Relaxed point defects in GaIn4Na5Mg10Te20 (I-4)

Each is one defect in a periodic cell, named by the atoms that it adds and removes. Nearby atoms may have rearranged, and its site needn't be the most stable one. Unless it was free, the lattice is the bulk crystal's, which may come from another functional.

Ga in place of one Te atom (Ga3In8Mg20Na10Te39, charge +1), relaxed in r2SCAN+rVV10:
80
Lattice="0 0 12.3506 15.0519 0 0 0 15.0519 0" pbc="T T T"
In 9.022 2.961 0.01
Na 13.402 4.585 0.012
In 6.046 12.015 0.02
Na 10.728 13.571 0.324
Na 4.059 1.378 0.602
Ga 1.23 14.206 1.259
Te 0.799 5.49 1.511
Te 14.239 9.867 1.481
Te 3.886 11.045 1.52
Te 13.434 14.487 1.532
Te 6.844 2.274 1.62
Te 5.202 6.689 1.65
Te 9.905 8.281 1.601
Te 11.117 3.707 1.711
Te 8.168 12.65 1.702
Mg 12.187 1.48 3.018
Mg 15.044 7.709 3.048
Mg 7.545 15.017 3.028
Mg 6.149 4.528 3.103
Mg 10.529 6.052 3.146
Mg 13.555 12.085 3.05
Mg 2.955 13.08 3.11
Mg 4.551 8.919 3.187
Mg 9.018 10.414 3.168
Mg 1.312 3.752 3.518
Te 5.077 14.442 4.294
Te 9.931 0.54 4.397
Te 3.854 3.563 4.435
Te 12.866 6.717 4.528
Te 11.289 11.359 4.522
Te 14.3 2.383 4.62
Te 2.188 8.43 4.622
Te 8.243 5.496 4.676
Te 6.831 9.521 4.701
Te 0.734 12.635 4.677
Na 9.029 2.92 5.983
Na 5.988 12.109 6.001
Na 3.252 6.051 6.093
In 4.472 1.409 6.152
In 13.498 4.57 6.201
Ga 7.552 7.503 6.228
In 10.518 13.495 6.15
Na 0.017 0.004 6.274
Na 12.149 9.063 6.292
In 1.509 10.54 6.338
Te 0.73 5.337 7.62
Te 6.68 2.127 7.713
Te 11.309 3.827 7.739
Te 9.597 8.243 7.696
Te 8.313 12.867 7.749
Te 5.567 6.779 7.797
Te 12.645 14.248 7.8
Te 2.396 0.794 7.866
Te 3.721 11.317 7.85
Te 14.453 9.923 8.041
Mg 1.561 3.158 9.147
Mg 11.886 1.487 9.178
Mg 10.455 6.05 9.214
Mg 4.609 9.021 9.189
Mg 9.023 10.569 9.178
Mg 6.009 4.381 9.257
Mg 0.025 7.491 9.269
Mg 3.084 13.574 9.385
Mg 7.474 15.029 9.357
Mg 13.523 12.168 9.459
Te 14.222 2.431 10.43
Te 12.705 6.926 10.646
Te 2.404 8.062 10.62
Te 8.296 5.075 10.703
Te 6.773 9.926 10.684
Te 9.754 0.751 10.821
Te 3.738 3.692 10.841
Te 11.238 11.262 10.768
Te 0.706 13.292 10.852
Te 5.259 14.314 10.979
Ga 0.426 0.881 12.047
Na 1.51 10.581 11.999
In 3.109 5.978 12.322
Na 7.53 7.512 12.282
In 12.022 9.072 12.312

Ga in place of one Te atom (Ga3In8Mg20Na10Te39, charge +3), relaxed in r2SCAN+rVV10:
80
Lattice="0 0 12.3506 15.0519 0 0 0 15.0519 0" pbc="T T T"
Na 7.531 7.396 0.013
Na 4.532 1.581 0.068
Na 1.606 10.544 0.158
Na 10.332 13.502 0.633
Te 2.04 0.738 1.448
Te 0.837 5.283 1.542
Te 13.074 14.376 1.53
Te 6.909 2.563 1.565
Te 11.273 3.751 1.572
Te 5.107 6.777 1.579
Te 9.904 8.21 1.607
Te 14.205 9.687 1.625
Te 4.248 11.425 1.682
Mg 12.204 1.546 2.974
Mg 1.446 2.994 2.999
Mg 13.659 12.049 2.967
Ga 6.889 12.186 3.01
Mg 2.934 13.678 2.955
Mg 6.021 4.688 3.128
Mg 10.639 5.975 3.086
Mg 15.041 7.451 3.091
Mg 4.446 8.924 3.125
Mg 7.315 0.856 3.623
Mg 9.366 9.553 3.909
Te 11.168 11.572 4.243
Te 9.914 0.531 4.298
Te 3.839 3.476 4.415
Te 0.872 12.648 4.485
Te 5.238 14.316 4.486
Te 14.29 2.418 4.576
Te 8.23 5.593 4.592
Te 12.845 6.674 4.636
Te 2.176 8.405 4.6
Te 6.713 9.632 4.688
Na 9.364 3.081 5.918
Na 2.981 5.873 6.032
Na 12.282 9.297 5.991
In 10.568 13.556 6.139
Na 15.025 15.019 6.071
In 4.474 1.481 6.247
Ga 7.495 7.49 6.233
In 1.462 10.558 6.24
In 13.59 4.524 6.267
Na 5.915 12.039 6.41
Te 9.665 8.326 7.444
Te 6.843 2.188 7.534
Te 5.447 6.737 7.621
Te 8.416 12.85 7.729
Te 2.305 0.791 7.786
Te 12.69 14.265 7.777
Te 11.462 3.759 7.899
Te 0.687 5.262 7.877
Te 14.39 9.942 7.929
Te 3.562 11.248 7.955
Mg 6.118 4.433 9.112
Mg 10.528 6.105 9.072
Mg 4.484 8.878 9.127
Mg 9.182 10.564 9.118
Mg 7.677 0.062 9.167
Mg 1.498 3.012 9.32
Mg 0.007 7.588 9.283
Mg 2.869 13.601 9.305
Mg 12.022 1.422 9.365
Mg 13.479 12.141 9.432
Te 6.842 9.715 10.51
Te 3.819 3.874 10.619
Te 8.365 5.148 10.58
Te 12.662 7.023 10.611
Te 5.327 14.307 10.599
Te 2.336 8.206 10.742
Te 14.377 1.995 10.773
Te 9.758 0.708 10.902
Te 11.188 11.346 10.899
Te 0.69 12.955 10.912
In 5.605 11.833 11.635
Na 13.548 4.573 12.108
Ga 0.002 0 12.314
In 9.148 3.063 12.277
In 2.998 5.975 12.277
In 12.034 9.105 12.344

Ga in place of one Te atom (Ga3In8Mg20Na10Te39, charge -1), relaxed in r2SCAN+rVV10:
80
Lattice="0 0 12.3506 15.0519 0 0 0 15.0519 0" pbc="T T T"
In 9.012 2.973 0.005
Na 2.028 10.719 0.311
Na 10.02 13.369 0.544
Te 12.924 14.321 1.427
Te 2.006 0.653 1.503
Te 14.29 9.751 1.476
Te 6.822 2.424 1.646
Te 11.179 3.711 1.622
Te 0.845 5.328 1.556
Te 5.175 6.832 1.635
Te 9.962 8.207 1.649
Te 4.651 11.575 1.861
Ga 7.462 12.504 2.316
Mg 13.567 12.036 2.926
Mg 7.372 0.022 2.987
Mg 12.107 1.458 2.995
Mg 1.485 2.995 2.985
Mg 15.015 7.534 3.031
Mg 8.876 10.383 3.043
Mg 3.107 13.604 3.058
Mg 5.989 4.623 3.154
Mg 10.525 5.948 3.174
Mg 4.64 9.104 3.199
Te 11.233 11.423 4.334
Te 9.838 0.592 4.374
Te 0.808 12.688 4.391
Te 14.282 2.362 4.521
Te 3.709 3.71 4.52
Te 2.198 8.458 4.464
Te 12.858 6.618 4.586
Te 8.207 5.414 4.683
Te 5.149 14.599 4.654
Te 6.896 9.44 4.81
Na 6.027 12.068 6.03
Na 9.109 2.924 6.111
Na 12.012 9.099 6.061
In 1.438 10.586 6.119
In 10.54 13.522 6.057
Na 0.012 15.007 6.126
In 13.578 4.468 6.227
Na 2.958 6.091 6.168
In 4.407 1.635 6.278
Ga 7.525 7.403 6.275
Te 5.444 6.747 7.745
Te 9.648 8.11 7.663
Te 3.596 11.295 7.715
Te 8.421 12.826 7.726
Te 6.677 2.291 7.777
Te 14.351 9.889 7.801
Te 12.678 14.21 7.765
Te 2.264 0.849 7.884
Te 11.446 3.684 7.872
Te 0.639 5.235 7.899
Mg 4.511 9.029 9.111
Mg 9.039 10.441 9.119
Mg 7.476 0.011 9.191
Mg 10.533 5.97 9.214
Mg 6.031 4.513 9.309
Mg 0.016 7.616 9.278
Mg 2.937 13.549 9.264
Mg 11.996 1.349 9.37
Mg 1.451 3.014 9.412
Mg 13.484 12.062 9.393
Te 6.728 9.869 10.507
Te 12.731 6.946 10.65
Te 5.285 14.134 10.588
Te 8.345 5.148 10.738
Te 2.322 8.303 10.742
Te 14.315 1.974 10.846
Te 3.726 3.904 10.786
Te 11.173 11.263 10.813
Te 9.678 0.701 10.851
Te 0.696 12.902 10.884
In 6.873 12.253 12.086
Na 13.511 4.525 12.247
Na 4.531 1.399 12.325
In 3.029 6.113 12.346
Na 7.552 7.62 12.29
In 12.026 9.069 12.325
Ga 15.026 14.977 12.338

Ga in place of one Te atom (Ga3In8Mg20Na10Te39, charge -3), relaxed in r2SCAN+rVV10:
80
Lattice="0 0 12.3506 15.0519 0 0 0 15.0519 0" pbc="T T T"
In 8.964 3.026 0.023
In 3.041 5.98 0.039
Na 7.516 7.589 0.031
Ga 0.172 0.043 0.132
In 12.064 8.99 0.059
Na 13.586 4.285 0.192
Na 4.198 1.33 0.336
Te 12.755 14.461 1.179
Te 14.202 9.828 1.629
Te 3.989 11.142 1.583
Te 6.822 2.266 1.66
Te 11.06 3.721 1.732
Te 0.895 5.365 1.699
Te 5.202 6.684 1.686
Te 9.888 8.324 1.703
Te 8.16 12.683 1.707
Ga 1.827 0.579 1.831
Mg 3.537 13.748 2.491
Mg 13.654 12.393 2.79
Mg 12.149 1.416 2.978
Mg 1.543 2.908 2.987
Mg 7.612 0.004 3.133
Mg 0.129 7.641 3.133
Mg 6.015 4.482 3.195
Mg 10.543 6.055 3.19
Mg 4.522 8.935 3.23
Mg 9.118 10.529 3.234
Te 0.963 13.621 3.607
Te 9.936 0.637 4.54
Te 14.271 2.39 4.532
Te 12.888 6.695 4.546
Te 11.457 11.481 4.469
Te 3.765 3.693 4.627
Te 2.175 8.679 4.626
Te 5.366 14.36 4.594
Te 8.212 5.467 4.674
Te 6.892 9.555 4.708
In 0.962 11.208 5.956
In 4.464 1.461 6.138
Na 2.916 6.212 6.129
Na 0.039 14.945 6.109
Na 9.058 2.99 6.164
In 13.53 4.495 6.179
Ga 7.52 7.49 6.214
Na 12.126 9.092 6.212
In 10.625 13.53 6.174
Na 5.916 11.95 6.328
Te 5.464 6.823 7.721
Te 9.623 8.139 7.666
Te 2.39 0.718 7.839
Te 6.637 2.207 7.766
Te 0.645 5.18 7.835
Te 3.456 11.244 7.787
Te 8.436 12.816 7.78
Te 11.393 3.78 7.858
Te 12.727 14.184 7.866
Te 14.378 9.615 8.023
Mg 4.451 9.087 9.132
Mg 5.964 4.489 9.246
Mg 9.05 10.448 9.156
Mg 7.481 15.038 9.238
Mg 12.125 1.475 9.311
Mg 1.488 2.946 9.294
Mg 10.509 6 9.292
Mg 13.589 11.878 9.326
Mg 14.96 7.378 9.421
Mg 2.997 13.441 9.355
Te 6.75 9.854 10.596
Te 9.693 0.936 10.663
Te 8.243 5.18 10.736
Te 2.338 8.073 10.707
Te 11.266 11.059 10.716
Te 14.392 2.034 10.769
Te 3.745 3.763 10.811
Te 0.62 13.021 10.761
Te 5.328 14.203 10.809
Te 12.673 6.698 10.927
Na 1.526 10.588 12.233
Na 10.324 13.48 12.171
In 6.074 11.955 12.306

Ga in place of one Te atom (Ga3In8Mg20Na10Te39, charge +2, atomic moments summing to 0.5 μB), relaxed in r2SCAN+rVV10:
80
Lattice="0 0 12.3506 15.0519 0 0 0 15.0519 0" pbc="T T T"
Na 1.582 10.529 0.004
Na 10.233 13.408 0.69
Te 2.027 0.695 1.489
Te 6.862 2.55 1.506
Te 0.835 5.275 1.534
Te 13.03 14.366 1.45
Te 11.258 3.754 1.576
Te 5.109 6.798 1.595
Te 9.905 8.183 1.572
Te 14.219 9.691 1.608
Te 4.092 11.35 1.651
Ga 6.659 12.134 2.77
Mg 12.21 1.527 2.938
Mg 13.662 12.077 2.924
Mg 1.472 2.994 3.006
Mg 2.921 13.572 2.962
Mg 5.998 4.665 3.116
Mg 10.591 5.965 3.115
Mg 15.032 7.441 3.081
Mg 4.4 8.96 3.143
Mg 7.385 0.727 3.425
Mg 9.286 9.735 3.703
Te 11.179 11.611 4.23
Te 9.929 0.606 4.345
Te 5.252 14.364 4.424
Te 3.806 3.561 4.476
Te 0.805 12.682 4.52
Te 14.297 2.378 4.556
Te 8.202 5.556 4.601
Te 12.834 6.648 4.62
Te 2.143 8.356 4.627
Te 6.725 9.616 4.675
Na 9.249 3.08 6.007
Na 12.229 9.28 5.959
In 10.54 13.576 6.146
Na 0.039 0.008 6.169
In 4.52 1.504 6.216
In 13.564 4.482 6.237
Na 3.036 5.936 6.196
Ga 7.511 7.504 6.217
In 1.439 10.551 6.212
Na 5.993 12.086 6.311
Te 9.681 8.31 7.457
Te 6.82 2.199 7.628
Te 5.504 6.827 7.716
Te 2.414 0.751 7.841
Te 3.598 11.26 7.826
Te 8.434 12.855 7.777
Te 12.692 14.265 7.762
Te 11.449 3.738 7.899
Te 0.647 5.217 7.868
Te 14.364 9.927 7.906
Mg 6.1 4.467 9.146
Mg 10.522 6.103 9.066
Mg 15.038 7.564 9.247
Mg 4.531 9.018 9.196
Mg 9.13 10.508 9.156
Mg 7.621 0.052 9.251
Mg 1.524 2.985 9.304
Mg 2.984 13.514 9.343
Mg 12.021 1.399 9.379
Mg 13.463 12.134 9.413
Te 3.805 3.887 10.645
Te 8.379 5.14 10.592
Te 12.662 7.012 10.61
Te 6.831 9.826 10.595
Te 2.326 8.169 10.671
Te 5.37 14.218 10.67
Te 14.388 2.006 10.767
Te 0.685 12.982 10.85
Te 9.771 0.675 10.933
Te 11.181 11.342 10.89
Na 13.54 4.57 12.112
In 6.313 12.066 12.172
Ga 0.014 0.002 12.301
Na 4.485 1.499 12.342
In 9.141 3.043 12.269
In 3.004 6.002 12.288
Na 7.5 7.444 12.294
In 12.037 9.107 12.33

Ga in place of one Te atom (Ga3In8Mg20Na10Te39, charge -2, atomic moments summing to 0.3 μB), relaxed in r2SCAN+rVV10:
80
Lattice="0 0 12.3506 15.0519 0 0 0 15.0519 0" pbc="T T T"
In 3.047 5.985 0.029
Na 7.506 7.572 0.031
In 12.041 8.97 0.034
Ga 0.056 0.037 0.078
Na 13.575 4.338 0.153
Na 4.166 1.429 0.383
Te 12.721 14.451 1.202
Te 6.839 2.277 1.644
Te 14.193 9.784 1.602
Te 3.996 11.167 1.559
Te 11.074 3.729 1.716
Te 0.915 5.317 1.696
Te 5.181 6.702 1.697
Te 9.883 8.313 1.697
Te 8.175 12.684 1.715
Ga 1.68 0.517 1.843
Mg 13.576 12.309 2.745
Mg 3.53 13.646 2.707
Mg 12.135 1.44 2.985
Mg 7.654 0.023 3.104
Mg 1.631 2.942 3.051
Mg 0.126 7.611 3.127
Mg 6.056 4.5 3.176
Mg 10.539 6.051 3.189
Mg 4.503 8.963 3.233
Mg 9.113 10.512 3.234
Te 0.938 13.53 3.541
Te 14.323 2.323 4.524
Te 12.904 6.659 4.539
Te 11.44 11.47 4.493
Te 9.942 0.655 4.555
Te 3.813 3.701 4.64
Te 2.136 8.736 4.615
Te 5.406 14.398 4.606
Te 8.222 5.465 4.683
Te 6.877 9.555 4.699
In 0.966 11.219 6.038
In 13.59 4.471 6.145
Na 2.928 6.263 6.086
Na 0.084 14.847 6.093
In 4.478 1.478 6.182
Na 9.046 2.996 6.189
Ga 7.511 7.494 6.207
Na 12.13 9.064 6.212
In 10.61 13.54 6.187
Na 5.915 11.94 6.325
Te 5.456 6.826 7.712
Te 9.615 8.146 7.653
Te 2.379 0.71 7.831
Te 6.641 2.202 7.799
Te 11.443 3.769 7.803
Te 0.683 5.175 7.807
Te 3.463 11.262 7.825
Te 8.417 12.831 7.795
Te 12.743 14.191 7.85
Te 14.372 9.653 8.034
Mg 4.46 9.078 9.142
Mg 9.05 10.452 9.148
Mg 5.972 4.503 9.245
Mg 10.521 5.99 9.241
Mg 12.122 1.476 9.283
Mg 1.496 2.945 9.286
Mg 13.566 11.91 9.349
Mg 7.461 15.038 9.283
Mg 14.98 7.384 9.383
Mg 3.013 13.465 9.377
Te 6.752 9.863 10.603
Te 9.705 0.94 10.65
Te 8.265 5.185 10.711
Te 2.333 8.078 10.706
Te 11.257 11.066 10.723
Te 14.378 2.05 10.768
Te 3.743 3.771 10.798
Te 0.628 13.036 10.788
Te 12.682 6.711 10.865
Te 5.293 14.245 10.883
Na 1.524 10.576 12.24
Na 10.308 13.484 12.154
In 8.981 3.034 12.349
In 6.104 11.968 12.304

Ga in place of one Mg atom (Ga3In8Mg19Na10Te40, charge -1), relaxed in r2SCAN+rVV10:
80
Lattice="0 0 12.3506 15.0519 0 0 0 15.0519 0" pbc="T T T"
Ga 15.017 0.034 0.007
In 9.079 3.067 0.028
In 2.957 5.994 0.033
Na 7.476 7.447 0.007
In 6.022 12.017 0.022
Na 4.554 1.563 0.095
Te 2.013 0.699 1.504
Te 13.002 14.374 1.534
Te 9.901 8.292 1.602
Te 14.215 9.727 1.587
Te 3.861 11.247 1.611
Te 8.174 12.763 1.633
Te 6.95 2.362 1.712
Te 11.198 3.753 1.74
Te 0.794 5.346 1.692
Te 5.098 6.731 1.682
Mg 2.924 13.517 2.942
Mg 9.089 10.54 3.047
Mg 13.576 12.053 3.005
Mg 7.518 0.007 3.098
Mg 12.101 1.482 3.086
Mg 1.49 2.999 3.051
Mg 6.013 4.559 3.17
Mg 10.496 6.057 3.177
Mg 15.024 7.562 3.165
Mg 4.54 9.016 3.173
Te 5.139 14.364 4.393
Te 9.867 0.595 4.512
Te 3.787 3.573 4.547
Te 6.907 9.668 4.537
Te 11.314 11.397 4.504
Te 0.773 12.69 4.516
Te 14.29 2.351 4.579
Te 12.808 6.692 4.634
Te 2.212 8.396 4.621
Te 8.165 5.57 4.664
Na 9.054 3.058 6.056
Ga 7.491 7.664 6.133
Na 5.992 12.063 6.112
In 4.548 1.401 6.156
In 13.545 4.499 6.203
Na 3.051 5.954 6.224
In 1.526 10.588 6.194
In 10.538 13.509 6.165
Na 0.027 15.028 6.227
Na 12.04 9.087 6.28
Te 6.812 1.886 7.623
Te 5.422 7.158 7.569
Te 9.571 8.162 7.684
Te 2.372 0.848 7.839
Te 11.4 3.743 7.813
Te 0.633 5.194 7.845
Te 3.611 11.433 7.84
Te 8.416 12.692 7.774
Te 12.666 14.246 7.815
Te 14.451 9.887 7.863
Ga 5.989 4.489 8.955
Mg 10.499 5.991 9.232
Mg 0.055 7.541 9.248
Mg 4.545 9.179 9.186
Mg 9.042 10.413 9.232
Mg 11.994 1.455 9.314
Mg 13.55 12.083 9.337
Mg 7.547 14.888 9.257
Mg 1.459 3.001 9.396
Mg 2.958 13.668 9.37
Te 12.767 6.886 10.64
Te 8.335 5.121 10.702
Te 2.374 8.137 10.66
Te 6.752 9.884 10.745
Te 11.311 11.129 10.713
Te 9.703 0.852 10.766
Te 14.289 2.036 10.827
Te 3.664 3.875 10.788
Te 5.31 14.199 10.796
Te 0.655 13.045 10.856
Na 1.516 10.513 12.232
Na 13.516 4.527 12.34
In 12.056 8.981 12.331
Na 10.563 13.527 12.349

Ga in place of one In atom (Ga3In7Mg20Na10Te40, charge -2), relaxed in r2SCAN+rVV10:
80
Lattice="0 0 12.3506 15.0519 0 0 0 15.0519 0" pbc="T T T"
In 9.016 3.021 0.006
Ga 6.07 12.012 0.003
Ga 0.01 15.033 0.004
Na 4.538 1.478 0.057
Na 10.463 13.511 0.063
Te 2.037 0.669 1.539
Te 12.981 14.352 1.48
Te 11.174 3.765 1.635
Te 0.859 5.32 1.569
Te 14.213 9.739 1.556
Te 6.908 2.326 1.705
Te 5.152 6.745 1.674
Te 9.884 8.319 1.657
Te 3.886 11.277 1.664
Te 8.185 12.728 1.774
Mg 12.084 1.49 2.996
Mg 1.492 2.995 2.998
Mg 13.576 12.062 3.005
Mg 2.986 13.486 3
Mg 10.528 6.046 3.135
Mg 0.009 7.53 3.068
Mg 4.501 9.057 3.142
Mg 7.585 15.026 3.11
Mg 6.028 4.552 3.15
Mg 9.044 10.548 3.172
Te 9.901 0.686 4.531
Te 14.266 2.372 4.488
Te 3.755 3.639 4.509
Te 11.342 11.394 4.542
Te 0.758 12.706 4.526
Te 5.189 14.444 4.466
Te 8.215 5.495 4.627
Te 12.853 6.666 4.567
Te 2.184 8.37 4.589
Te 6.84 9.559 4.643
Na 9.058 3.053 6.135
Na 5.994 12.056 6.115
Na 15.013 0.013 6.16
In 4.493 1.494 6.165
In 13.552 4.485 6.195
Na 2.974 5.983 6.198
Ga 7.517 7.528 6.177
Na 12.075 9.049 6.224
In 1.513 10.576 6.191
In 10.558 13.551 6.157
Te 5.454 6.782 7.653
Te 9.603 8.182 7.673
Te 2.324 0.8 7.794
Te 6.684 2.226 7.753
Te 8.389 12.84 7.774
Te 11.408 3.753 7.858
Te 0.628 5.178 7.897
Te 14.428 9.86 7.88
Te 3.643 11.3 7.857
Te 12.685 14.265 7.856
Mg 6.044 4.524 9.196
Mg 10.477 6.023 9.209
Mg 4.61 9.004 9.174
Mg 8.956 10.465 9.186
Mg 0.007 7.527 9.284
Mg 3.044 13.615 9.343
Mg 7.461 15.042 9.268
Mg 12.058 1.47 9.356
Mg 1.519 2.954 9.354
Mg 13.546 12.074 9.354
Te 6.741 9.837 10.641
Te 9.717 0.852 10.739
Te 3.787 3.857 10.726
Te 8.292 5.178 10.73
Te 12.7 6.909 10.671
Te 2.35 8.168 10.651
Te 11.256 11.173 10.682
Te 5.307 14.233 10.743
Te 0.696 13.014 10.814
Te 14.372 2.042 10.85
Na 13.526 4.535 12.293
In 3.056 6.039 12.319
Na 7.495 7.565 12.349
In 12.001 9.05 12.337
Na 1.595 10.568 12.315

Ga in place of one In atom (Ga3In7Mg20Na10Te40, charge -1, atomic moments summing to 0.6 μB), relaxed in r2SCAN+rVV10:
80
Lattice="0 0 12.3506 15.0519 0 0 0 15.0519 0" pbc="T T T"
Na 4.541 1.486 0.04
In 9.012 3.026 0.01
Ga 6.045 12.016 0.006
Ga 0.006 15.039 0.001
Na 10.469 13.507 0.069
Te 2.035 0.669 1.527
Te 12.998 14.362 1.494
Te 11.162 3.764 1.646
Te 0.865 5.325 1.58
Te 14.206 9.74 1.57
Te 3.943 11.297 1.623
Te 6.904 2.326 1.702
Te 5.155 6.751 1.666
Te 9.896 8.323 1.664
Te 8.111 12.699 1.69
Mg 12.085 1.497 3.01
Mg 1.492 2.995 3.005
Mg 13.579 12.063 3.013
Mg 2.993 13.5 2.998
Mg 6.025 4.553 3.149
Mg 10.524 6.046 3.145
Mg 0.009 7.536 3.078
Mg 4.515 9.055 3.139
Mg 7.561 15.015 3.089
Mg 9.031 10.545 3.153
Te 9.885 0.645 4.51
Te 14.272 2.373 4.515
Te 3.759 3.635 4.518
Te 11.316 11.413 4.532
Te 0.783 12.695 4.526
Te 5.191 14.431 4.484
Te 8.212 5.491 4.645
Te 12.853 6.666 4.58
Te 2.202 8.385 4.591
Te 6.848 9.559 4.648
Na 9.059 3.024 6.126
Na 5.994 12.047 6.12
Na 15.034 0.003 6.17
In 4.492 1.491 6.162
In 13.55 4.49 6.191
Na 2.986 5.989 6.211
Ga 7.52 7.526 6.167
Na 12.062 9.057 6.225
In 1.506 10.57 6.19
In 10.555 13.549 6.168
Te 5.476 6.821 7.664
Te 9.576 8.191 7.669
Te 2.353 0.781 7.814
Te 6.674 2.209 7.755
Te 11.416 3.753 7.842
Te 3.637 11.294 7.836
Te 8.385 12.839 7.77
Te 12.685 14.265 7.836
Te 0.622 5.179 7.871
Te 14.429 9.865 7.866
Mg 6.046 4.53 9.188
Mg 10.481 6.022 9.201
Mg 4.604 9.026 9.19
Mg 8.964 10.483 9.196
Mg 12.052 1.469 9.348
Mg 1.518 2.96 9.34
Mg 0.004 7.528 9.273
Mg 13.545 12.076 9.345
Mg 7.472 15.035 9.276
Mg 3.04 13.59 9.351
Te 9.712 0.856 10.749
Te 3.781 3.878 10.714
Te 8.295 5.175 10.723
Te 12.703 6.909 10.666
Te 2.352 8.16 10.651
Te 6.724 9.922 10.702
Te 11.264 11.165 10.685
Te 14.373 2.033 10.84
Te 0.69 13.015 10.822
Te 5.33 14.16 10.789
Na 13.522 4.53 12.297
In 3.048 6.04 12.33
Na 7.507 7.584 12.344
In 12.008 9.043 12.338
Na 1.585 10.553 12.319

In in place of one Te atom (Ga2In9Mg20Na10Te39, charge +1), relaxed in r2SCAN+rVV10:
80
Lattice="0 0 12.3506 15.0519 0 0 0 15.0519 0" pbc="T T T"
Na 4.428 1.443 0.019
Na 1.77 10.585 0.152
Na 10.072 13.434 0.48
Te 12.928 14.329 1.411
Te 1.975 0.63 1.535
Te 0.873 5.302 1.525
Te 14.229 9.715 1.543
Te 6.796 2.497 1.569
Te 11.164 3.768 1.631
Te 5.165 6.844 1.579
Te 9.855 8.278 1.589
Te 4.383 11.446 1.626
In 7.086 12.281 2.751
Mg 12.161 1.51 2.916
Mg 13.609 12.061 2.911
Mg 1.439 2.985 2.973
Mg 15.038 7.484 3.039
Mg 3.009 13.5 2.952
Mg 5.983 4.69 3.108
Mg 10.496 6.031 3.138
Mg 4.498 9.061 3.127
Mg 7.3 0.835 3.638
Mg 9.183 10.053 3.562
Te 9.909 0.428 4.256
Te 3.759 3.586 4.437
Te 0.818 12.645 4.432
Te 14.255 2.379 4.524
Te 2.185 8.381 4.534
Te 11.347 11.435 4.479
Te 5.212 14.367 4.55
Te 12.837 6.628 4.555
Te 8.2 5.43 4.66
Te 6.786 9.456 4.793
Na 9.386 2.94 5.937
Na 3.013 5.966 6.142
Na 0.021 15.016 6.055
In 4.438 1.546 6.211
In 13.565 4.496 6.22
Na 12.121 9.042 6.168
In 1.428 10.532 6.154
In 10.58 13.526 6.186
Ga 7.499 7.382 6.276
Na 6.042 12 6.319
Te 6.811 2.26 7.498
Te 9.616 8.165 7.615
Te 2.308 0.794 7.798
Te 5.444 6.771 7.752
Te 3.56 11.268 7.774
Te 8.456 12.87 7.806
Te 12.735 14.274 7.782
Te 11.465 3.722 7.902
Te 0.651 5.227 7.859
Te 14.38 9.894 7.882
Mg 7.519 0.116 9.163
Mg 6.075 4.436 9.154
Mg 10.501 6.013 9.185
Mg 4.534 9.043 9.175
Mg 9.061 10.454 9.163
Mg 1.493 2.996 9.333
Mg 0.004 7.566 9.281
Mg 2.952 13.542 9.279
Mg 12.04 1.4 9.394
Mg 13.493 12.096 9.396
Te 5.292 14.299 10.543
Te 6.738 9.997 10.557
Te 3.79 3.859 10.681
Te 8.31 5.132 10.671
Te 12.689 6.954 10.653
Te 2.333 8.214 10.701
Te 9.703 0.743 10.841
Te 14.38 1.993 10.828
Te 11.189 11.292 10.822
Te 0.7 12.934 10.865
In 6.788 12.429 12.093
Na 13.517 4.533 12.234
Na 7.494 7.611 12.179
In 9.061 3.018 12.323
In 3.053 6.034 12.284
In 12.022 9.087 12.317
Ga 15.031 14.986 12.32

In in place of one Te atom (Ga2In9Mg20Na10Te39, charge +3), relaxed in r2SCAN+rVV10:
80
Lattice="0 0 12.3506 15.0519 0 0 0 15.0519 0" pbc="T T T"
Na 7.508 7.399 0.002
Na 4.494 1.587 0.065
Na 1.606 10.542 0.158
Na 10.338 13.494 0.583
Te 2.026 0.734 1.467
Te 6.887 2.556 1.549
Te 13.06 14.372 1.531
Te 11.258 3.743 1.574
Te 0.844 5.291 1.553
Te 5.105 6.775 1.59
Te 9.908 8.19 1.573
Te 14.2 9.689 1.624
Te 4.229 11.42 1.676
In 7.136 12.282 2.9
Mg 12.186 1.54 2.977
Mg 1.442 2.999 3.008
Mg 13.654 12.049 2.967
Mg 2.946 13.673 2.96
Mg 6.026 4.684 3.131
Mg 10.637 5.97 3.087
Mg 15.046 7.461 3.094
Mg 4.462 8.935 3.124
Mg 7.306 0.865 3.611
Mg 9.372 9.569 3.84
Te 9.899 0.528 4.313
Te 11.179 11.557 4.277
Te 3.836 3.486 4.417
Te 0.87 12.65 4.478
Te 5.234 14.339 4.513
Te 14.275 2.423 4.569
Te 8.242 5.568 4.598
Te 12.844 6.679 4.628
Te 2.185 8.415 4.594
Te 6.741 9.611 4.694
Na 9.335 3.059 5.953
Na 2.984 5.884 6.026
Na 12.253 9.267 6.03
Na 15.024 15.022 6.052
Ga 7.519 7.472 6.238
In 1.461 10.561 6.234
In 10.56 13.554 6.159
In 4.47 1.509 6.262
In 13.585 4.529 6.26
Na 5.898 12.017 6.399
Te 9.666 8.305 7.487
Te 6.825 2.201 7.572
Te 5.451 6.746 7.613
Te 8.399 12.842 7.73
Te 2.294 0.797 7.783
Te 12.696 14.263 7.777
Te 11.464 3.754 7.898
Te 0.69 5.26 7.863
Te 14.394 9.936 7.922
Te 3.553 11.251 7.957
Mg 6.107 4.455 9.126
Mg 10.54 6.094 9.093
Mg 4.488 8.884 9.125
Mg 9.171 10.557 9.125
Mg 7.66 0.056 9.173
Mg 1.487 3.015 9.319
Mg 0.023 7.584 9.273
Mg 2.861 13.606 9.301
Mg 12.027 1.421 9.366
Mg 13.489 12.132 9.426
Te 6.834 9.725 10.519
Te 3.807 3.882 10.619
Te 8.363 5.153 10.585
Te 12.691 7.001 10.613
Te 5.31 14.318 10.604
Te 2.341 8.208 10.74
Te 14.373 1.997 10.786
Te 9.751 0.712 10.889
Te 11.198 11.329 10.884
Te 0.688 12.954 10.915
In 5.591 11.837 11.643
Na 13.552 4.566 12.144
In 9.134 3.061 12.273
In 2.996 5.98 12.282
In 12.049 9.089 12.327
Ga 15.048 15.047 12.321
